Relaxed structures from a DFT study of an N vacancy near the interface of SiO2 on the polar faces of GaN

They can include metastable forms and reference structures, such as a clean host or a free molecule. Learned potentials proposed many of the starting structures, and made any amorphous part.

A periodic cell (Ga79H6N74O73Si33, charge -2, net moment 1 μB), relaxed in r2SCAN:
265
Lattice="11.4786 0 0 -0.4415 11.4701 0 0.483 -0.349 25.1699" pbc="T T T"
N 2.303 8.888 0.413
N 8.463 7.245 0.48
N 4.6 11.152 0.58
N 9.383 4.22 0.668
N 6.254 4.919 0.718
N 3.229 5.768 0.691
N 0.121 6.515 0.693
N 5.414 8.051 0.663
N 1.894 0.505 0.834
N 1.019 3.508 0.825
N 10.715 9.609 0.798
N 7.724 10.393 0.804
N 10.319 1.232 0.878
N 7.202 1.964 0.87
N 4.119 2.764 0.947
Ga 1.887 7.098 1.248
Ga 10.26 7.779 1.234
Ga 4.079 9.388 1.209
Ga 3.729 0.924 1.344
Ga 11.125 4.773 1.343
Ga 8.02 5.473 1.252
Ga 7.203 8.59 1.31
Ga 1.034 10.132 1.311
Ga 6.765 0.153 1.374
Ga 8.979 2.472 1.425
Ga 2.77 4.035 1.431
Ga 5.004 6.241 1.359
Ga 0.567 1.747 1.49
Ga 5.89 3.226 1.515
Ga 9.455 10.932 1.47
N 8.067 5.537 3.227
N 1.915 7.088 3.212
N 10.263 7.822 3.208
N 7.197 8.581 3.249
N 4.104 9.359 3.197
N 6.761 0.164 3.322
N 3.695 0.933 3.312
N 11.152 4.758 3.287
N 4.998 6.295 3.29
N 1.039 10.115 3.256
N 0.59 1.722 3.399
N 8.957 2.482 3.365
N 5.883 3.233 3.419
N 2.776 4.02 3.356
N 9.419 10.896 3.381
Ga 3.228 5.816 3.946
Ga 0.136 6.559 3.87
Ga 8.517 7.304 3.917
Ga 5.426 8.088 3.921
Ga 2.362 8.852 3.919
Ga 10.75 9.596 3.918
Ga 1.926 0.426 3.954
Ga 10.292 1.217 4.018
Ga 7.202 1.941 4.015
Ga 4.101 2.723 4.001
Ga 1.005 3.519 3.996
Ga 9.382 4.284 3.958
Ga 6.328 5.04 3.981
Ga 7.643 10.357 3.965
Ga 4.558 11.119 3.96
N 0.159 6.553 5.81
N 10.765 9.634 5.844
N 1.919 0.439 5.891
N 10.292 1.217 5.948
N 7.192 1.952 5.942
N 4.106 2.736 5.937
N 1.007 3.507 5.918
N 9.381 4.291 5.894
N 6.322 5.044 5.915
N 3.246 5.81 5.88
N 8.528 7.324 5.855
N 5.446 8.084 5.877
N 2.373 8.859 5.866
N 7.646 10.362 5.901
N 4.567 11.125 5.912
Ga 2.773 4.038 6.543
Ga 11.153 4.792 6.53
Ga 1.909 7.073 6.514
Ga 10.317 7.842 6.462
Ga 1.044 10.127 6.536
Ga 9.416 10.873 6.54
Ga 6.779 0.161 6.594
Ga 3.677 0.935 6.553
Ga 0.6 1.711 6.563
Ga 8.953 2.506 6.561
Ga 5.887 3.261 6.579
Ga 8.073 5.57 6.602
Ga 5.004 6.31 6.589
Ga 7.215 8.581 6.579
Ga 4.136 9.341 6.579
N 10.379 7.882 8.341
N 1.93 7.072 8.438
N 6.793 0.161 8.542
N 3.679 0.943 8.491
N 0.61 1.705 8.511
N 8.933 2.512 8.479
N 5.881 3.266 8.518
N 2.748 4.049 8.464
N 11.138 4.783 8.457
N 8.05 5.584 8.535
N 5.004 6.297 8.541
N 7.225 8.577 8.514
N 4.154 9.338 8.537
N 1.077 10.153 8.479
N 9.421 10.88 8.47
Ga 10.259 1.223 9.054
Ga 4.077 2.773 9.065
Ga 0.987 3.53 9.124
Ga 0.144 6.585 9.057
Ga 2.348 8.83 9.132
Ga 10.785 9.629 9.108
Ga 4.571 11.154 9.137
Ga 1.94 0.434 9.196
Ga 7.19 1.97 9.178
Ga 9.358 4.302 9.173
Ga 3.223 5.812 9.184
Ga 5.506 8.046 9.238
Ga 7.693 10.322 9.232
Ga 6.313 5.036 9.285
Ga 8.651 7.372 9.262
N 3.982 2.783 10.939
N 10.218 1.266 10.951
N 0.086 6.605 10.955
N 10.828 9.665 11.05
N 7.139 1.934 11.126
N 0.908 3.509 11.082
N 9.271 4.335 11.086
N 3.149 5.807 11.097
N 2.345 8.835 11.069
N 4.54 11.16 11.11
N 5.449 8.039 11.24
N 7.741 10.264 11.178
N 1.942 0.455 11.264
N 6.167 4.95 11.293
Ga 10.037 7.834 11.351
Ga 0.488 1.689 11.502
Ga 4.115 9.344 11.472
Ga 11.058 4.865 11.634
Ga 6.829 0.094 11.738
Ga 3.76 1.069 11.735
Ga 5.72 3.115 11.723
Ga 9.511 10.922 11.683
Ga 8.903 2.532 11.761
Ga 2.687 4.033 11.761
Ga 1.788 7.05 11.803
Ga 4.849 6.272 11.948
Ga 1.049 10.071 11.867
Ga 7.888 5.678 11.999
Ga 7.33 8.264 12.136
O 4.84 2.03 13.203
O 10.77 0.039 13.275
H 2.66 3.917 13.281
H 1.695 6.981 13.319
O 11.091 5.16 13.418
O 6.577 -0.119 13.495
O 8.973 1.967 13.494
O 8.396 4.947 13.592
O 1.431 9.729 13.612
O 4.715 6.299 13.796
O 7.226 8.942 13.835
Si 9.765 0.817 14.306
Si 9.789 5.23 14.339
Si 6.949 10.382 14.487
Si 4.907 2.408 14.798
O 6.066 3.559 14.889
O 3.152 8.07 14.946
Si 2.325 9.463 14.901
O 3.444 10.651 14.937
O 8.329 11.153 14.934
Si 3.866 6.627 15.127
O 9.687 6.661 15.168
O 3.453 2.933 15.27
O 2.707 5.481 15.37
O 10.625 1.521 15.5
O 9.941 4.121 15.496
O 5.301 1.198 15.785
O 5.963 10.25 15.792
O 0.927 3.411 15.855
Si 2.434 3.99 15.944
O 7.401 5.723 16.015
Si 4.597 11.081 15.992
Si 10.865 2.993 16.134
Si 6.806 4.201 16.183
Si 8.6 6.806 16.343
O 1.468 9.526 16.265
O 4.751 6.703 16.539
O 8.243 8.387 16.595
O 7.848 3.133 16.81
O 10.461 9.863 16.878
O 5.634 4.368 17.305
O 2.723 4.03 17.519
Si 0.464 9.582 17.491
Si 8.978 9.552 17.458
O 4.032 10.794 17.485
O 10.336 2.96 17.697
O 8.037 10.852 17.713
Si 5.282 5.86 17.839
O 9.158 6.346 17.809
Si 8.764 3.028 18.15
O 0.51 8.176 18.327
O 0.907 10.795 18.501
O 6.629 6.361 18.654
Si 2.762 4.818 18.902
O 4.099 5.742 18.946
Si 4.75 -0.217 19.005
Si 7.903 0.164 19.025
O 8.399 1.692 18.973
Si 8.165 5.889 19.01
O 9.322 9.075 18.984
O 6.314 0.105 19.135
O 8.368 4.278 19.125
O 1.465 5.77 19.09
O 3.947 1.168 19.283
Si 0.987 7.24 19.56
Si 1.119 -0.193 20.037
O 2.798 3.629 19.984
O 3.878 10.039 20.008
O 1.622 1.318 20.346
Si 3.072 2.077 20.305
O 2.267 7.935 20.262
Si 9.385 10.011 20.312
O 8.62 6.567 20.407
O 8.038 10.895 20.36
O 10.587 11.096 20.362
O 11.248 7.016 20.628
Si 2.77 9.313 20.94
O 1.498 10.311 21.04
Si 9.787 7.293 21.258
O 9.557 8.887 21.444
O 3.939 2.2 21.664
O 5.346 0.052 22.312
O 3.214 8.935 22.461
Si 4.835 1.491 22.786
O 9.653 6.728 22.798
O 5.737 8.983 23.378
O 6.055 2.256 23.538
O 4.921 4.485 23.481
O 11.073 4.606 23.511
O 2.333 5.083 23.529
O 1.095 7.683 23.506
O 9.793 2.252 23.578
O 8.363 4.417 23.596
O 6.983 6.593 23.632
O 1.135 1.223 23.707
O 7.795 -0.223 23.759
O 4.291 6.929 23.774
Si 2.27 8.73 23.782
O 8.347 8.667 23.777
Ga 5.607 10.723 23.763
O 9.921 10.688 23.785
O 3.711 1.055 23.94
Ga 6.607 4.023 23.949
Ga 0.762 5.923 23.91
Si 8.538 7.082 23.914
O 1.64 10.237 23.858
Si 9.796 3.789 24.018
Ga 10.869 0.925 24.084
Si 3.784 5.407 24.069
Si 5.743 7.586 24.067
Si 8.456 10.2 24.207
Si 2.318 0.312 24.251
H 7.656 1.582 25.014
H 1.516 3.103 24.972
H 11.148 9.38 24.952
H 4.676 2.44 25.103

A periodic cell (Ga79H6N74O73Si33, charge -1), relaxed in r2SCAN:
265
Lattice="11.4786 0 0 -0.4415 11.4701 0 0.483 -0.349 25.1699" pbc="T T T"
N 2.293 8.86 0.435
N 8.453 7.214 0.494
N 4.588 11.121 0.593
N 9.374 4.192 0.688
N 6.24 4.892 0.736
N 3.214 5.744 0.709
N 0.111 6.49 0.707
N 5.403 8.023 0.678
N 1.88 0.468 0.847
N 1.005 3.479 0.841
N 10.704 9.573 0.819
N 7.716 10.362 0.825
N 10.309 1.196 0.897
N 7.19 1.931 0.883
N 4.099 2.733 0.958
Ga 4.066 9.357 1.222
Ga 3.714 0.891 1.348
Ga 8.008 5.444 1.261
Ga 1.872 7.072 1.268
Ga 10.247 7.746 1.251
Ga 7.192 8.557 1.32
Ga 1.02 10.097 1.329
Ga 6.752 0.119 1.381
Ga 8.969 2.439 1.427
Ga 2.756 4.009 1.44
Ga 11.116 4.75 1.357
Ga 4.988 6.215 1.37
Ga 0.558 1.716 1.499
Ga 5.873 3.193 1.515
Ga 9.447 10.895 1.49
N 8.052 5.503 3.243
N 1.889 7.057 3.244
N 10.245 7.785 3.233
N 4.086 9.324 3.218
N 6.747 0.123 3.335
N 3.677 0.896 3.322
N 11.144 4.737 3.307
N 4.974 6.268 3.305
N 7.183 8.543 3.266
N 1.017 10.075 3.284
N 0.581 1.69 3.413
N 8.946 2.443 3.372
N 5.862 3.194 3.423
N 2.762 3.992 3.368
N 9.412 10.849 3.409
Ga 0.111 6.536 3.91
Ga 8.502 7.27 3.932
Ga 5.412 8.058 3.931
Ga 2.346 8.819 3.944
Ga 1.91 0.386 3.963
Ga 10.284 1.176 4.016
Ga 7.185 1.903 4.003
Ga 4.078 2.687 3.999
Ga 0.993 3.489 4
Ga 9.375 4.246 3.951
Ga 6.303 5.004 3.967
Ga 3.205 5.787 3.96
Ga 10.735 9.544 3.957
Ga 7.63 10.318 3.976
Ga 4.541 11.085 3.966
N 1.9 0.39 5.907
N 10.288 1.167 5.95
N 7.171 1.911 5.932
N 4.074 2.697 5.941
N 0.994 3.479 5.926
N 9.384 4.244 5.889
N 6.283 5.004 5.902
N 3.214 5.785 5.904
N 0.117 6.541 5.873
N 8.502 7.278 5.882
N 5.432 8.055 5.898
N 2.356 8.824 5.901
N 10.745 9.557 5.904
N 7.633 10.318 5.924
N 4.548 11.089 5.925
Ga 8.94 2.454 6.52
Ga 5.858 3.217 6.547
Ga 11.15 4.761 6.545
Ga 8.046 5.5 6.549
Ga 9.41 10.828 6.544
Ga 6.76 0.125 6.582
Ga 3.656 0.896 6.56
Ga 0.596 1.68 6.555
Ga 2.753 4.007 6.554
Ga 4.978 6.282 6.581
Ga 1.879 7.046 6.551
Ga 10.252 7.79 6.57
Ga 7.199 8.538 6.598
Ga 4.12 9.309 6.594
Ga 1.024 10.087 6.57
N 8.925 2.443 8.435
N 6.779 0.126 8.537
N 3.66 0.904 8.506
N 0.616 1.681 8.499
N 5.846 3.215 8.485
N 2.734 4.029 8.483
N 11.152 4.763 8.483
N 8.015 5.445 8.465
N 4.981 6.284 8.542
N 1.878 7.056 8.489
N 10.219 7.809 8.514
N 1.044 10.104 8.525
N 9.43 10.833 8.48
N 7.225 8.535 8.558
N 4.148 9.308 8.565
Ga 10.277 1.188 9.004
Ga 7.175 1.947 9.129
Ga 4.055 2.738 9.059
Ga 9.383 4.212 9.086
Ga 0.093 6.573 9.139
Ga 4.558 11.13 9.148
Ga 1.918 0.41 9.218
Ga 0.986 3.484 9.159
Ga 6.261 4.976 9.212
Ga 3.199 5.795 9.196
Ga 2.348 8.808 9.168
Ga 10.758 9.572 9.173
Ga 7.694 10.319 9.194
Ga 8.475 7.168 9.315
Ga 5.501 8.024 9.252
N 10.252 1.269 10.879
N 4.01 2.799 10.936
N 9.38 4.218 11.002
N 0.026 6.66 11.041
N 7.138 1.974 11.078
N 0.934 3.475 11.128
N 3.186 5.829 11.116
N 2.416 8.828 11.112
N 10.866 9.673 11.121
N 4.561 11.161 11.132
N 6.225 4.977 11.231
N 7.787 10.4 11.154
N 1.966 0.467 11.271
N 5.6 8.063 11.277
Ga 8.081 5.569 11.535
Ga 4.196 9.33 11.515
Ga 11.113 4.847 11.64
Ga 6.82 0.179 11.722
Ga 3.775 1.089 11.743
Ga 0.471 1.647 11.651
Ga 8.929 2.47 11.663
Ga 5.739 3.151 11.716
Ga 9.591 10.999 11.65
Ga 2.715 4.039 11.774
Ga 1.814 7.054 11.84
Ga 10.138 7.949 11.856
Ga 1.135 10.098 11.882
Ga 4.926 6.292 11.952
Ga 7.498 8.659 12.062
O 10.971 0.357 13.18
O 4.837 2.082 13.207
H 2.696 3.966 13.293
O 8.448 5.554 13.316
O 8.978 2.046 13.43
O 11.124 5.254 13.4
H 1.687 7.013 13.354
O 6.661 0.019 13.489
O 1.45 9.811 13.648
O 4.78 6.301 13.783
O 7.163 9.02 13.81
Si 9.844 0.959 14.246
Si 9.774 5.432 14.233
Si 7.017 10.491 14.461
O 8.5 11.162 14.749
Si 4.878 2.5 14.799
O 3.252 8.149 14.822
O 6.06 3.64 14.851
Si 2.397 9.522 14.901
O 3.518 10.709 14.94
Si 3.929 6.702 15.093
O 9.755 4.164 15.249
O 9.778 6.747 15.225
O 3.417 3.033 15.257
O 2.744 5.596 15.364
O 10.615 1.67 15.48
O 0.841 3.654 15.733
O 5.274 1.304 15.803
O 6.076 10.428 15.794
Si 2.391 4.112 15.909
Si 10.786 3.196 16.017
O 7.454 5.774 15.952
Si 4.655 11.175 16.003
Si 6.797 4.281 16.153
O 1.573 9.507 16.284
Si 8.635 6.861 16.355
O 4.8 6.828 16.502
O 8.285 8.445 16.597
O 7.797 3.188 16.796
O 10.547 9.859 16.854
O 5.611 4.475 17.249
O 2.619 4.099 17.493
Si 0.54 9.569 17.494
Si 9.063 9.589 17.456
O 4.112 10.826 17.488
O 10.296 3.217 17.585
O 8.154 10.916 17.675
Si 5.278 5.962 17.806
O 9.155 6.382 17.821
Si 8.749 3.129 18.113
O 0.553 8.156 18.313
O 0.973 10.777 18.51
O 6.622 6.443 18.628
O 8.494 1.754 18.91
Si 2.768 4.856 18.89
O 4.072 5.829 18.875
Si 4.844 -0.216 19.019
Si 7.998 0.224 18.985
Si 8.143 5.949 19.017
O 9.396 9.122 18.984
O 6.41 0.134 19.1
O 8.307 4.334 19.12
O 1.473 5.778 19.19
O 4.032 1.156 19.322
Si 1 7.267 19.595
O 2.937 3.651 19.938
Si 1.201 -0.154 20.031
O 3.989 10.016 20.004
O 1.656 1.385 20.264
Si 3.132 2.096 20.292
O 2.262 8.004 20.283
Si 9.449 10.051 20.321
O 8.132 10.977 20.329
O 8.602 6.62 20.411
O 10.685 11.091 20.4
O 11.237 7.071 20.638
Si 2.844 9.355 20.954
O 1.646 10.438 21.056
Si 9.775 7.329 21.272
O 9.539 8.923 21.459
O 3.927 2.198 21.695
O 5.35 0.04 22.316
O 3.24 8.944 22.483
Si 4.824 1.47 22.804
O 9.642 6.727 22.797
O 5.736 8.958 23.392
O 4.917 4.472 23.497
O 11.059 4.59 23.527
O 2.325 5.043 23.549
O 1.116 7.646 23.5
O 6.039 2.234 23.569
O 9.784 2.227 23.603
O 8.357 4.401 23.617
O 6.971 6.565 23.646
O 1.125 1.193 23.723
O 7.785 -0.248 23.783
O 4.273 6.911 23.791
O 8.333 8.639 23.799
Si 2.277 8.704 23.788
Ga 5.597 10.697 23.767
O 9.912 10.658 23.806
Ga 0.759 5.896 23.921
Si 8.527 7.053 23.924
O 1.616 10.197 23.874
O 3.704 1.007 23.953
Si 9.788 3.766 24.035
Ga 6.598 4.002 23.962
Ga 10.859 0.895 24.098
Si 3.773 5.383 24.084
Si 5.731 7.56 24.079
Si 8.446 10.172 24.225
Si 2.305 0.273 24.26
H 7.642 1.547 25.027
H 1.501 3.076 24.987
H 11.139 9.347 24.973
H 4.657 2.41 25.113

A periodic cell (Ga79H6N74O73Si33, charge +1), relaxed in r2SCAN:
265
Lattice="11.4786 0 0 -0.4415 11.4701 0 0.483 -0.349 25.1699" pbc="T T T"
N 2.294 8.87 0.439
N 8.452 7.224 0.514
N 4.587 11.133 0.598
N 9.371 4.205 0.705
N 6.241 4.905 0.749
N 3.215 5.758 0.72
N 0.109 6.503 0.717
N 5.404 8.033 0.688
N 1.003 3.494 0.849
N 10.702 9.585 0.828
N 7.714 10.372 0.84
N 1.88 0.484 0.851
N 10.306 1.211 0.907
N 7.187 1.949 0.897
N 4.102 2.749 0.967
Ga 10.245 7.757 1.247
Ga 4.065 9.37 1.209
Ga 3.714 0.907 1.333
Ga 8.005 5.455 1.264
Ga 1.871 7.084 1.258
Ga 7.19 8.568 1.319
Ga 1.021 10.112 1.312
Ga 6.75 0.134 1.371
Ga 8.967 2.454 1.43
Ga 2.755 4.022 1.435
Ga 11.113 4.762 1.355
Ga 4.989 6.226 1.37
Ga 0.556 1.729 1.492
Ga 5.872 3.211 1.523
Ga 9.445 10.912 1.485
N 1.89 7.068 3.248
N 10.243 7.799 3.247
N 4.084 9.339 3.221
N 6.742 0.145 3.34
N 3.674 0.916 3.325
N 11.137 4.747 3.32
N 8.05 5.521 3.264
N 4.978 6.28 3.319
N 7.18 8.558 3.281
N 1.016 10.092 3.28
N 0.575 1.705 3.417
N 8.94 2.464 3.389
N 5.861 3.218 3.442
N 2.758 4.004 3.373
N 9.407 10.87 3.415
Ga 1.908 0.404 3.944
Ga 3.207 5.797 3.946
Ga 0.114 6.545 3.891
Ga 8.499 7.285 3.928
Ga 5.404 8.073 3.917
Ga 2.342 8.835 3.922
Ga 10.735 9.566 3.93
Ga 4.535 11.103 3.947
Ga 10.28 1.198 4.006
Ga 7.18 1.923 4.001
Ga 4.075 2.703 3.993
Ga 0.991 3.501 3.99
Ga 9.367 4.265 3.957
Ga 6.307 5.022 3.978
Ga 7.623 10.34 3.954
N 1.894 0.408 5.902
N 7.164 1.937 5.947
N 0.99 3.49 5.929
N 9.364 4.271 5.921
N 6.299 5.028 5.941
N 3.221 5.79 5.904
N 0.123 6.541 5.875
N 8.502 7.301 5.911
N 5.419 8.069 5.905
N 2.346 8.84 5.895
N 10.742 9.585 5.894
N 7.621 10.345 5.921
N 4.537 11.108 5.923
N 10.276 1.192 5.959
N 4.073 2.718 5.951
Ga 3.647 0.917 6.541
Ga 0.59 1.693 6.539
Ga 8.93 2.476 6.524
Ga 2.747 4.018 6.546
Ga 11.142 4.757 6.529
Ga 1.892 7.055 6.514
Ga 10.279 7.814 6.505
Ga 1.02 10.109 6.54
Ga 9.4 10.85 6.511
Ga 6.743 0.151 6.558
Ga 5.851 3.239 6.55
Ga 8.049 5.532 6.581
Ga 4.973 6.293 6.576
Ga 7.179 8.572 6.551
Ga 4.104 9.332 6.566
N 6.753 0.157 8.528
N 3.645 0.925 8.5
N 0.602 1.681 8.498
N 8.909 2.48 8.461
N 5.844 3.255 8.512
N 2.72 4.034 8.49
N 11.133 4.738 8.485
N 1.903 7.054 8.46
N 10.289 7.836 8.48
N 1.033 10.123 8.517
N 9.407 10.847 8.465
N 8.035 5.539 8.587
N 4.982 6.29 8.562
N 7.193 8.577 8.551
N 4.121 9.327 8.556
Ga 10.265 1.202 8.982
Ga 7.156 1.967 9.123
Ga 4.044 2.749 9.056
Ga 9.376 4.232 9.13
Ga 0.15 6.522 9.051
Ga 8.53 7.321 9.124
Ga 2.32 8.811 9.134
Ga 10.757 9.63 9.126
Ga 4.533 11.149 9.121
Ga 1.909 0.421 9.204
Ga 0.98 3.469 9.158
Ga 6.261 5.005 9.24
Ga 3.198 5.789 9.194
Ga 5.45 8.046 9.205
Ga 7.664 10.371 9.156
N 10.238 1.198 10.864
N 3.971 2.775 10.944
N 0.075 6.562 10.96
N 7.115 1.979 11.086
N 0.909 3.43 11.143
N 9.362 4.175 11.076
N 3.172 5.8 11.123
N 2.336 8.805 11.081
N 10.774 9.571 11.144
N 7.723 10.405 11.119
N 4.514 11.164 11.113
N 1.919 0.413 11.27
N 6.202 4.971 11.296
Ga 10.088 7.757 11.265
N 5.475 8.065 11.253
Ga 4.074 9.362 11.488
Ga 6.758 0.205 11.716
Ga 3.717 1.061 11.741
Ga 0.446 1.598 11.658
Ga 8.934 2.363 11.659
Ga 5.677 3.103 11.741
Ga 11.125 4.801 11.674
Ga 9.535 10.943 11.664
Ga 2.687 4.011 11.793
Ga 1.803 7.033 11.837
Ga 7.978 5.16 11.887
Ga 1.067 10.047 11.912
Ga 4.858 6.28 11.997
Ga 7.109 8.803 11.985
O 10.936 0.296 13.165
O 4.881 2.051 13.21
H 2.703 3.928 13.312
H 1.676 7.017 13.345
O 8.952 1.988 13.432
O 11.167 5.347 13.39
O 6.188 11.269 13.439
O 8.521 5.708 13.457
O 1.48 9.793 13.646
O 7.386 8.937 13.748
O 4.823 6.33 13.809
Si 9.839 0.918 14.263
Si 9.887 5.47 14.33
Si 7.061 10.383 14.461
Si 4.953 2.46 14.819
O 3.231 8.111 14.848
O 8.485 11.136 14.767
O 6.129 3.614 14.853
Si 2.4 9.502 14.928
O 3.538 10.673 14.949
Si 3.944 6.683 15.131
O 9.846 4.122 15.213
O 3.494 2.983 15.284
O 2.791 5.537 15.341
O 9.888 6.74 15.347
O 10.639 1.63 15.464
O 0.905 3.581 15.709
O 5.391 1.228 15.755
O 6.084 10.28 15.752
Si 2.448 4.061 15.922
Si 10.849 3.147 16.024
O 7.527 5.752 15.98
Si 4.7 11.109 16
Si 6.85 4.264 16.177
O 1.558 9.514 16.291
Si 8.682 6.852 16.426
O 4.825 6.804 16.522
O 8.3 8.431 16.61
O 7.859 3.172 16.801
O 10.538 9.866 16.87
O 5.644 4.455 17.244
O 2.643 4.085 17.501
Si 0.532 9.573 17.514
Si 9.062 9.583 17.488
O 4.171 10.811 17.491
O 10.348 3.192 17.579
O 8.124 10.892 17.689
Si 5.304 5.932 17.833
O 9.189 6.387 17.89
Si 8.802 3.106 18.13
O 0.551 8.158 18.322
O 0.97 10.783 18.518
O 6.65 6.404 18.651
O 8.55 1.73 18.915
Si 2.774 4.847 18.903
O 4.092 5.801 18.888
Si 4.857 -0.209 19.033
Si 8.005 0.216 19.011
O 9.399 9.112 19.007
O 6.415 0.175 19.129
O 8.354 4.309 19.133
Si 8.168 5.923 19.068
O 1.484 5.781 19.174
O 4.016 1.149 19.311
Si 1.008 7.265 19.601
O 2.924 3.644 19.948
Si 1.201 -0.156 20.046
O 4.001 10.017 20.007
O 1.652 1.382 20.284
Si 3.129 2.089 20.299
O 2.275 8.001 20.28
Si 9.454 10.04 20.347
O 8.132 10.96 20.351
O 10.687 11.082 20.417
O 8.612 6.59 20.465
O 11.251 7.061 20.651
Si 2.854 9.353 20.953
O 1.653 10.431 21.06
Si 9.796 7.319 21.3
O 9.548 8.911 21.482
O 3.938 2.201 21.692
O 5.352 0.051 22.318
O 3.245 8.945 22.485
Si 4.83 1.482 22.808
O 9.672 6.732 22.834
O 5.742 8.966 23.401
O 4.916 4.476 23.511
O 11.07 4.58 23.549
O 1.112 7.658 23.512
O 6.044 2.243 23.581
O 9.763 2.232 23.628
O 8.361 4.425 23.638
O 2.323 5.054 23.564
O 1.121 1.208 23.734
O 6.976 6.57 23.657
O 7.787 -0.237 23.804
O 4.277 6.919 23.8
O 8.334 8.642 23.82
Si 2.277 8.713 23.782
Ga 5.601 10.707 23.761
O 9.915 10.662 23.826
Ga 0.755 5.907 23.918
Si 8.532 7.055 23.936
O 1.621 10.209 23.882
O 3.707 1.023 23.96
Si 9.787 3.774 24.047
Ga 6.602 4.012 23.961
Ga 10.854 0.905 24.096
Si 3.774 5.394 24.088
Si 5.737 7.567 24.082
Si 8.447 10.177 24.234
Si 2.306 0.288 24.257
H 7.64 1.572 25.04
H 1.497 3.095 24.994
H 11.131 9.356 24.98
H 4.669 2.431 25.121
